Relaxed surfaces of CuZrPd (P4/nmm)

Miller indices refer to the conventional cell with roughly a = 3.4 Å, c = 8.5 Å. A slab's termination, or an adsorbate's site, needn't be the most stable one. Unless it was free, the lattice is the bulk crystal's, which may come from another functional.

A (110) slab (10 Cu, 10 Pd and 10 Zr atoms), relaxed in r2SCAN+rVV10:
30
Lattice="4.8268 0 0 0 8.3277 0 0 0 24.6535" pbc="T T F"
Zr 2.413 2.069 7.476
Zr 0 6.259 7.476
Pd 0 3.353 7.58
Pd 2.413 4.975 7.58
Cu 0 0.614 7.664
Cu 2.413 7.714 7.664
Cu 2.413 0.63 9.929
Zr 0 2.068 9.916
Pd 2.413 3.342 9.888
Pd 0 4.986 9.888
Zr 2.413 6.26 9.916
Cu 0 7.697 9.929
Cu 0 0.601 12.327
Zr 2.413 2.067 12.327
Pd 0 3.381 12.327
Pd 2.413 4.946 12.327
Zr 0 6.261 12.327
Cu 2.413 7.727 12.327
Cu 2.413 0.63 14.725
Zr 0 2.068 14.737
Zr 2.413 6.26 14.737
Cu 0 7.697 14.725
Pd 2.413 3.342 14.766
Pd 0 4.986 14.766
Cu 0 0.614 16.99
Cu 2.413 7.714 16.99
Pd 0 3.353 17.074
Pd 2.413 4.975 17.074
Zr 2.413 2.069 17.177
Zr 0 6.259 17.177

A (112) slab (10 Cu, 10 Pd and 10 Zr atoms), relaxed in r2SCAN+rVV10:
30
Lattice="4.8268 0 0 0 9.6254 0 0 0 24.8302" pbc="T T F"
Pd 0 4.845 7.758
Cu 0 9.317 7.843
Zr 2.413 1.181 8.262
Zr 2.413 6.074 8.285
Pd 0 2.239 8.862
Cu 0 7.209 9.05
Cu 2.413 8.374 9.541
Pd 2.413 3.695 9.573
Zr 0 4.786 10.326
Zr 0 9.584 10.349
Pd 2.413 1.126 10.94
Cu 2.413 6.088 11.035
Cu 0 7.097 11.726
Pd 0 2.475 11.759
Zr 2.413 3.604 12.391
Zr 2.413 8.385 12.44
Cu 0 4.893 13.104
Pd 0 9.514 13.071
Cu 2.413 5.901 13.795
Pd 2.413 1.238 13.891
Zr 0 2.406 14.481
Zr 0 7.203 14.505
Cu 2.413 3.615 15.289
Pd 2.413 8.295 15.257
Cu 0 4.78 15.78
Pd 0 0.126 15.968
Zr 2.413 5.915 16.546
Zr 2.413 1.183 16.568
Cu 0 2.673 16.987
Pd 0 7.145 17.073

A (001) slab (4 Cu, 4 Pd and 4 Zr atoms), relaxed in r2SCAN+rVV10:
12
Lattice="3.413 0 0 0 3.413 0 0 0 30.0671" pbc="T T F"
Pd 0.853 0.853 7.566
Zr 2.56 2.56 8.816
Cu 0.853 0.853 10.28
Cu 2.56 2.56 11.464
Zr 0.853 0.853 12.936
Pd 2.56 2.56 14.242
Pd 0.853 0.853 15.825
Zr 2.56 2.56 17.131
Cu 0.853 0.853 18.604
Cu 2.56 2.56 19.787
Zr 0.853 0.853 21.251
Pd 2.56 2.56 22.502

A (103) slab (10 Cu, 10 Pd and 10 Zr atoms), relaxed in r2SCAN+rVV10:
30
Lattice="3.413 0 0 0 13.1981 0 0 0 23.7696" pbc="T T F"
Pd 0.853 1.384 7.587
Zr 0.853 5.966 7.587
Cu 0.853 9.975 7.646
Zr 2.56 12.466 7.594
Pd 2.56 3.772 7.654
Cu 2.56 8.047 7.798
Pd 0.853 12.067 9.609
Zr 0.853 3.289 9.711
Cu 0.853 7.585 9.687
Zr 2.56 9.87 9.744
Pd 2.56 1.153 9.823
Cu 2.56 5.53 9.778
Cu 0.853 4.945 11.83
Pd 0.853 9.342 11.837
Zr 0.853 0.664 11.899
Cu 2.56 2.917 11.94
Zr 2.56 7.198 11.87
Pd 2.56 11.718 11.933
Pd 0.853 6.708 13.947
Cu 0.853 2.331 13.992
Zr 0.853 11.189 14.026
Cu 2.56 0.276 14.083
Zr 2.56 4.573 14.058
Pd 2.56 8.993 14.16
Cu 0.853 13.012 15.972
Pd 0.853 4.089 16.115
Cu 2.56 11.084 16.123
Zr 2.56 1.895 16.182
Pd 2.56 6.477 16.183
Zr 0.853 8.593 16.176

A (107) slab (20 Cu, 20 Pd and 20 Zr atoms), relaxed in r2SCAN+rVV10:
60
Lattice="3.413 0 0 0 25.3011 0 0 0 28.6659" pbc="T T F"
Pd 2.56 24.61 7.61
Zr 0.853 1.364 8.203
Pd 2.56 21.349 8.721
Cu 2.56 3.218 9.098
Zr 0.853 23.391 9.32
Cu 0.853 5.052 9.596
Pd 2.56 18.102 9.91
Cu 2.56 0.175 10.132
Zr 2.56 7.378 10.351
Zr 0.853 20.147 10.473
Cu 0.853 2.113 10.729
Pd 2.56 14.997 10.912
Pd 0.853 9.369 11.037
Cu 2.56 22.24 11.27
Zr 2.56 4.225 11.54
Zr 0.853 16.949 11.676
Cu 0.853 24.208 11.826
Pd 2.56 11.591 11.882
Pd 0.853 6.325 12.134
Cu 2.56 19.041 12.458
Zr 0.853 13.647 12.565
Zr 2.56 0.996 12.651
Cu 0.853 20.98 12.992
Pd 2.56 8.399 13.082
Pd 0.853 3.033 13.321
Cu 2.56 15.736 13.565
Zr 0.853 10.441 13.663
Zr 2.56 23.074 13.781
Pd 2.56 5.207 14.217
Cu 0.853 17.755 14.175
Pd 0.853 25.095 14.449
Cu 2.56 12.546 14.491
Zr 0.853 7.227 14.884
Zr 2.56 19.86 15.003
Cu 0.853 14.566 15.101
Pd 2.56 1.967 15.345
Pd 0.853 21.903 15.583
Cu 2.56 9.321 15.674
Zr 0.853 4.004 16.015
Zr 2.56 16.654 16.101
Cu 0.853 11.261 16.208
Pd 2.56 23.976 16.531
Cu 2.56 6.093 16.84
Pd 0.853 18.711 16.784
Zr 2.56 13.352 16.99
Zr 0.853 0.775 17.125
Cu 0.853 8.061 17.396
Pd 2.56 20.932 17.628
Pd 0.853 15.305 17.754
Cu 2.56 2.888 17.937
Zr 2.56 10.155 18.193
Zr 0.853 22.923 18.315
Cu 0.853 4.825 18.534
Pd 0.853 12.199 18.756
Cu 2.56 25.249 19.07
Zr 2.56 6.91 19.346
Cu 0.853 1.782 19.568
Pd 0.853 8.952 19.945
Zr 2.56 3.636 20.463
Pd 0.853 5.691 21.056

A (213) slab (16 Cu, 16 Pd and 16 Zr atoms), relaxed in r2SCAN+rVV10:
48
Lattice="7.6318 0 0 -1.5264 9.5036 0 0 0 24.459" pbc="T T F"
Zr 1.204 3.801 7.624
Zr 0.464 8.641 7.613
Pd 3.376 5.431 7.706
Pd 5.731 7.124 7.674
Cu 4.346 1.142 7.88
Cu 6.726 2.273 8.029
Pd 2.691 7.914 8.737
Cu 1.309 1.447 8.802
Zr 5.681 4.585 8.818
Pd 0.406 6.049 8.789
Zr 4.996 9.328 8.912
Cu 3.355 3.028 9.048
Pd -0.322 8.538 10.13
Cu 0.382 3.639 10.188
Zr 2.67 5.356 10.219
Zr 3.462 0.593 10.253
Cu 5.642 2.3 10.284
Pd 4.962 6.834 10.344
Zr 0.382 1.311 11.516
Zr -0.37 5.999 11.505
Cu 2.662 2.989 11.556
Cu 4.944 4.41 11.603
Pd 1.919 7.548 11.59
Pd 4.201 9.337 11.554
Pd 2.66 0.541 12.869
Cu -0.365 3.68 12.856
Cu 1.917 5.101 12.903
Zr 4.197 6.779 12.944
Pd -1.149 8.256 12.905
Zr 4.949 2.09 12.954
Pd 7.249 1.256 14.115
Zr 1.909 2.733 14.24
Cu 6.569 5.79 14.175
Zr 1.118 7.497 14.206
Cu 4.197 4.451 14.271
Pd 3.375 9.056 14.329
Cu 1.224 5.062 15.411
Zr 5.688 8.266 15.547
Zr 6.529 3.505 15.641
Pd 1.888 0.176 15.722
Pd 4.173 2.041 15.67
Cu 3.27 6.642 15.657
Cu 5.485 5.817 16.43
Cu 0.233 6.948 16.579
Pd 6.48 0.966 16.785
Pd 1.203 2.659 16.753
Zr 3.376 4.289 16.835
Zr 2.589 8.953 16.846

A (215) slab (20 Cu, 20 Pd and 20 Zr atoms), relaxed in r2SCAN+rVV10:
60
Lattice="7.6318 0 0 0 11.2958 0 0 0 25.9939" pbc="T T F"
Cu 7.039 0.67 7.799
Pd 3.329 5.993 7.773
Zr 5.006 10.01 8.036
Zr 1.184 4.308 8.059
Pd 2.692 8.653 8.397
Cu 6.613 2.912 8.605
Cu 4.432 1.5 8.729
Pd 0.421 6.817 8.732
Zr 5.7 5.381 8.995
Zr 1.911 11.146 9.013
Pd 7.316 9.59 9.231
Cu 3.44 3.802 9.455
Cu 1.216 2.396 9.786
Pd 5.032 7.887 9.799
Zr 2.679 6.429 10.222
Zr 6.518 0.764 10.251
Pd 4.16 10.585 10.454
Cu 0.361 4.813 10.599
Cu 5.659 3.469 10.896
Pd 1.881 8.951 11.03
Zr 3.445 1.852 11.289
Zr 7.266 7.446 11.264
Pd 1.198 0.348 11.619
Cu 5.003 5.851 11.709
Cu 2.66 4.488 12.059
Pd 6.492 9.934 12.104
Zr 0.376 2.872 12.429
Zr 4.209 8.463 12.417
Pd 5.701 1.408 12.774
Cu 1.885 6.893 12.888
Cu 7.273 5.482 13.106
Pd 3.457 10.967 13.22
Zr 4.949 3.912 13.577
Zr 1.15 9.503 13.565
Pd 2.666 2.441 13.89
Cu 6.498 7.887 13.935
Cu 4.155 6.524 14.285
Pd 0.329 0.731 14.375
Zr 1.892 4.929 14.73
Zr 5.713 10.523 14.705
Pd 7.277 3.424 14.964
Cu 3.499 8.906 15.098
Cu 1.165 7.562 15.394
Pd 4.998 1.79 15.539
Zr 2.64 0.316 15.743
Zr 6.479 5.946 15.772
Pd 4.126 4.488 16.195
Cu 0.31 9.979 16.208
Cu 5.718 8.573 16.539
Pd 1.842 2.785 16.763
Zr 7.247 1.229 16.981
Zr 3.458 6.994 16.999
Pd 1.105 5.558 17.262
Cu 4.726 10.875 17.264
Cu 2.545 9.463 17.389
Pd 6.466 3.723 17.597
Zr 0.342 8.067 17.935
Zr 4.153 2.365 17.957
Cu 2.119 0.409 18.195
Pd 5.829 6.382 18.221

A (111) slab (10 Cu, 10 Pd and 10 Zr atoms), relaxed in r2SCAN+rVV10:
30
Lattice="4.8268 0 0 2.4134 8.6704 0 0 0 26.2515" pbc="T T F"
Cu 4.827 0.083 7.896
Zr 2.413 1.611 7.986
Pd 4.827 2.801 8.319
Pd 2.413 4.338 8.77
Zr 4.827 5.654 8.992
Cu 2.413 6.979 9.539
Cu 4.827 8.228 9.767
Zr 4.827 0.942 10.264
Pd 2.413 2.184 10.595
Pd 4.827 3.783 10.973
Zr 2.413 4.995 11.36
Cu 4.827 6.413 11.706
Cu 2.413 7.551 12.198
Zr 2.413 0.277 12.585
Pd 4.827 1.569 12.915
Pd 2.413 3.071 13.336
Zr 4.827 4.363 13.667
Cu 2.413 5.759 14.053
Cu 4.827 6.897 14.545
Zr 2.413 8.315 14.891
Pd 2.413 0.857 15.278
Pd 4.827 2.456 15.656
Zr 2.413 3.698 15.988
Cu 4.827 5.082 16.485
Cu 2.413 6.331 16.713
Zr 4.827 7.656 17.26
Pd 4.827 0.302 17.481
Pd 2.413 1.839 17.933
Zr 4.827 3.029 18.265
Cu 2.413 4.556 18.355

A (106) slab (16 Cu, 16 Pd and 16 Zr atoms), relaxed in r2SCAN+rVV10:
48
Lattice="3.413 0 0 0 22.1068 0 0 0 27.0286" pbc="T T F"
Pd 2.56 21.676 7.663
Zr 0.853 1.645 8.144
Cu 2.56 3.553 8.904
Pd 2.56 18.488 8.961
Cu 0.853 5.405 9.293
Zr 0.853 20.565 9.447
Zr 2.56 7.768 9.905
Cu 2.56 0.561 10.149
Pd 2.56 15.46 10.112
Pd 0.853 9.807 10.471
Cu 0.853 2.533 10.616
Zr 0.853 17.442 10.791
Pd 2.56 12.087 11.211
Zr 2.56 4.684 11.283
Cu 2.56 19.568 11.477
Pd 0.853 6.818 11.739
Zr 0.853 14.174 11.815
Cu 0.853 21.501 11.934
Zr 2.56 1.53 12.61
Pd 2.56 8.95 12.556
Cu 2.56 16.317 12.724
Zr 0.853 11.017 13.041
Pd 0.853 3.585 13.154
Cu 0.853 18.375 13.244
Cu 2.56 13.143 13.784
Pd 2.56 5.826 13.874
Zr 2.56 20.501 13.988
Cu 0.853 15.201 14.304
Zr 0.853 7.881 14.419
Pd 0.853 0.461 14.472
Cu 2.56 10.017 15.094
Zr 2.56 17.344 15.214
Pd 2.56 2.593 15.29
Cu 0.853 11.95 15.551
Zr 0.853 4.727 15.745
Pd 0.853 19.431 15.818
Zr 2.56 14.076 16.237
Cu 2.56 6.878 16.413
Pd 2.56 21.711 16.558
Cu 0.853 8.85 16.88
Pd 0.853 16.058 16.917
Zr 0.853 1.643 17.124
Zr 2.56 10.953 17.581
Cu 2.56 4.006 17.736
Cu 0.853 5.858 18.124
Pd 0.853 13.03 18.067
Zr 2.56 7.766 18.884
Pd 0.853 9.842 19.365

A (104) slab (12 Cu, 12 Pd and 12 Zr atoms), relaxed in r2SCAN+rVV10:
36
Lattice="3.413 0 0 0 15.9916 0 0 0 25.1969" pbc="T T F"
Pd 2.56 0.513 7.539
Zr 0.853 2.636 7.778
Cu 2.56 4.663 8.213
Cu 0.853 6.582 8.333
Zr 2.56 9.013 8.604
Pd 0.853 11.091 8.895
Pd 2.56 13.425 9.251
Zr 0.853 15.582 9.45
Cu 2.56 1.805 9.884
Cu 0.853 3.916 10.05
Zr 2.56 6.159 10.4
Pd 0.853 8.356 10.554
Pd 2.56 10.597 11.081
Zr 0.853 12.719 11.258
Cu 2.56 14.937 11.605
Cu 0.853 0.958 11.762
Zr 2.56 3.203 12.138
Pd 0.853 5.334 12.399
Pd 2.56 7.676 12.798
Zr 0.853 9.807 13.059
Cu 2.56 12.052 13.435
Cu 0.853 14.065 13.592
Zr 2.56 0.291 13.939
Pd 0.853 2.413 14.116
Pd 2.56 4.654 14.643
Zr 0.853 6.851 14.797
Cu 2.56 9.094 15.147
Cu 0.853 11.205 15.313
Zr 2.56 13.419 15.746
Pd 0.853 15.576 15.946
Pd 2.56 1.919 16.302
Zr 0.853 3.997 16.592
Cu 2.56 6.428 16.864
Cu 0.853 8.347 16.983
Zr 2.56 10.374 17.419
Pd 0.853 12.497 17.658

A (214) slab (18 Cu, 18 Pd and 18 Zr atoms), relaxed in r2SCAN+rVV10:
54
Lattice="7.6318 0 0 3.0527 10.326 0 0 0 25.7551" pbc="T T F"
Pd 9.459 8.498 7.682
Zr 7.359 6.799 7.775
Zr 8.101 2.167 8.302
Cu 2.795 4.252 8.349
Cu 5.214 5.376 8.302
Pd 5.765 0.706 8.576
Pd 6.503 9.213 8.696
Zr 4.165 7.731 8.822
Cu 7.427 4.615 9.191
Cu 9.468 6.272 9.34
Pd 2.716 1.596 9.507
Zr 4.987 3.056 9.499
Pd 3.524 10.153 9.852
Zr 8.762 8.738 10.178
Cu 6.482 6.988 10.292
Cu 4.134 5.652 10.534
Pd 7.286 2.407 10.813
Zr 1.931 3.961 10.765
Pd 4.926 0.795 11.289
Zr 5.739 9.551 11.275
Cu 3.451 7.929 11.543
Cu 8.728 6.579 11.809
Zr 6.504 4.858 11.893
Pd 4.211 3.417 12.141
Pd 1.94 1.615 12.371
Zr 7.278 0.108 12.548
Cu 5.761 7.367 12.847
Cu 7.976 8.878 12.908
Zr 3.406 5.81 13.207
Pd 8.744 4.304 13.384
Pd 6.474 2.502 13.614
Zr 4.18 1.061 13.862
Cu 5.009 9.666 13.946
Cu 2.655 8.316 14.212
Pd 5.759 5.123 14.466
Zr 7.998 6.694 14.48
Pd 3.399 3.511 14.942
Zr 1.122 1.958 14.99
Cu 6.551 0.267 15.221
Cu 7.255 9.256 15.463
Zr 4.975 7.507 15.577
Pd 2.582 6.091 15.903
Pd 7.969 4.322 16.248
Zr 5.698 2.863 16.256
Cu 4.269 9.973 16.415
Cu 3.258 1.304 16.565
Zr 9.573 8.514 16.933
Pd 7.234 7.031 17.059
Pd 4.92 5.213 17.179
Cu 7.89 1.667 17.406
Cu 5.47 0.542 17.453
Zr 2.583 3.752 17.453
Zr 6.378 9.446 17.981
Pd 4.278 7.747 18.073

A (214) slab (18 Cu, 18 Pd and 18 Zr atoms), relaxed in r2SCAN+rVV10:
54
Lattice="7.6318 0 0 3.0527 10.326 0 0 0 25.9752" pbc="T T F"
Cu 7.099 0.513 7.855
Zr 8.075 8.893 7.881
Pd 5.694 7.501 8.086
Pd 3.368 5.721 8.312
Zr 8.791 4.114 8.436
Cu 4.43 1.235 8.858
Cu 6.617 2.631 8.9
Pd 2.737 8.342 9.025
Zr 4.981 9.89 8.975
Pd 8.032 6.505 9.326
Zr 5.682 5.052 9.516
Cu 3.41 3.422 9.808
Cu 1.227 2.015 9.993
Zr 6.52 0.346 10.299
Pd 7.244 9.157 10.334
Pd 4.954 7.468 10.72
Zr 2.678 5.953 10.809
Cu 8.001 4.314 11.041
Cu 5.642 2.956 11.243
Zr 3.448 1.292 11.441
Pd 4.246 10.09 11.601
Pd 9.546 8.333 11.901
Zr 7.256 6.82 12.022
Cu 4.967 5.218 12.289
Cu 2.682 3.821 12.445
Zr 8.006 2.192 12.676
Pd 5.704 0.697 12.869
Pd 6.507 9.23 13.106
Zr 4.205 7.735 13.299
Cu 1.897 6.107 13.53
Cu 7.244 4.709 13.686
Zr 4.955 3.107 13.953
Pd 2.664 1.595 14.074
Pd 3.386 10.164 14.374
Zr 8.763 8.636 14.534
Cu 6.569 6.971 14.733
Cu 4.209 5.613 14.934
Zr 1.901 3.975 15.166
Pd 7.257 2.459 15.255
Pd 4.967 0.771 15.641
Zr 5.691 9.582 15.676
Cu 3.353 7.912 15.983
Cu 8.801 6.505 16.167
Zr 6.529 4.875 16.459
Pd 4.179 3.422 16.65
Zr 7.23 0.037 17
Pd 1.842 1.585 16.95
Cu 5.594 7.296 17.076
Cu 7.781 8.692 17.117
Zr 3.419 5.813 17.539
Pd 8.843 4.206 17.663
Pd 6.517 2.426 17.89
Zr 4.136 1.034 18.094
Cu 5.112 9.414 18.121
